Relaxed structures: K0.5Na0.5Ta0.5Nb0.5O3/Y0.5Bi0.5ScO3 on SrTiO3(001)

Each layer is strained to the substrate's lattice, and an alloy is one ordered cell. In a superlattice, the layers' middles were held while the interfaces relaxed.

A superlattice of the two layers (Bi6K5Na6Nb5O72Sc13Ta6Y7), relaxed in r2SCAN:
120
Lattice="5.524 0 0 0 5.524 0 -0.0009 0.0032 48.3575" pbc="T T T"
O 3.87 0.981 0.01
Sc 2.823 2.793 0.013
Ta 5.47 5.506 0.027
O 4.64 3.743 0.191
O 0.14 0.094 1.947
O 2.534 2.767 2.049
K 2.749 5.509 2.026
Na 0.044 2.731 2.148
O 4.256 1.513 3.931
O 4.029 4.262 3.923
Nb 0.019 0 4.034
Ta 2.765 2.762 3.956
O 1.464 1.275 4.078
O 1.209 4.018 4.065
O 5.477 0.015 5.993
Na 0.008 2.753 6.021
O 2.787 2.775 5.999
K 2.764 5.521 5.992
Ta 0 0.001 7.988
O 4.007 1.248 7.988
O 1.217 1.546 7.987
Nb 2.762 2.763 7.988
O 4.306 3.981 7.989
O 1.516 4.279 7.987
O 0 0.001 9.981
K 2.761 0.001 9.985
Na 0 2.764 9.985
O 2.76 2.763 9.988
Nb 0 0.002 11.982
O 1.515 1.247 11.982
O 4.306 1.547 11.981
Ta 2.762 2.764 11.982
O 1.217 3.981 11.983
O 4.008 4.281 11.981
K 2.762 0.002 13.979
O 5.523 0.002 13.982
O 2.763 2.764 13.975
Na 5.523 2.764 13.979
O 1.223 1.525 15.939
O 1.491 4.26 15.919
Ta 5.522 0.022 15.986
O 4.025 1.275 16.028
Nb 2.741 2.785 15.98
O 4.267 4.002 16.03
K 2.756 0.047 17.945
Na 0.02 2.889 17.905
O 2.563 2.751 17.991
O 0.122 5.433 17.974
O 4.431 1.624 19.68
O 3.958 4.347 19.836
Nb 5.499 0.111 19.99
Ta 2.779 2.866 19.985
O 1.238 3.964 20.219
O 1.668 1.116 20.258
O 3.228 2.62 21.862
O 5.034 5.511 21.868
Na 0.004 3.008 22.039
Y 2.781 0.354 22.184
O 1.189 1.651 23.424
O 1.796 4.549 23.554
Sc 0.102 0.059 23.994
Sc 2.72 2.812 23.961
O 3.795 1.05 24.284
O 4.424 3.934 24.502
Y 2.893 5.274 25.937
O 0.711 0.172 26.007
Bi 5.454 2.616 25.956
O 2.15 3.075 26
O 3.815 1.082 27.479
O 4.434 3.898 27.46
Sc 0.012 0.034 28.028
Sc 2.777 2.783 28.034
O 1.132 1.662 28.602
O 1.723 4.479 28.557
Y 2.663 0.294 30.084
O 3.395 2.492 30.071
Bi 0.099 3.007 30.071
O 4.831 5.377 30.067
O 1.104 1.658 31.568
O 1.73 4.481 31.623
Sc -0.001 0.003 32.117
Sc 2.761 2.765 32.117
O 3.793 1.049 32.611
O 4.418 3.873 32.666
O 0.689 0.16 34.147
Bi 5.44 2.537 34.147
O 2.138 3.042 34.147
Y 2.854 5.242 34.147
O 4.418 3.873 35.628
O 3.793 1.049 35.683
Sc -0.001 0.003 36.177
Sc 2.761 2.765 36.177
O 1.104 1.658 36.726
O 1.73 4.481 36.671
Y 2.668 0.288 38.207
O 3.384 2.488 38.207
Bi 0.082 2.993 38.207
O 4.833 5.371 38.207
O 1.112 1.651 39.682
O 1.727 4.47 39.727
Sc 2.764 2.763 40.235
Sc 0.008 5.525 40.231
O 3.803 1.049 40.744
O 4.422 3.874 40.792
O 0.713 0.144 42.253
Bi 5.444 2.536 42.261
O 2.146 3.037 42.256
Y 2.882 5.235 42.288
O 4.448 3.857 43.749
O 3.826 1.028 43.841
Sc 2.753 2.756 44.281
Sc 0.065 5.512 44.257
O 1.776 4.483 44.758
O 1.154 1.613 44.851
Y 2.705 0.31 46.296
O 3.348 2.544 46.289
O 4.942 5.307 46.325
Bi 0.035 2.982 46.374
O 1.647 4.435 47.843
O 1.159 1.5 47.871
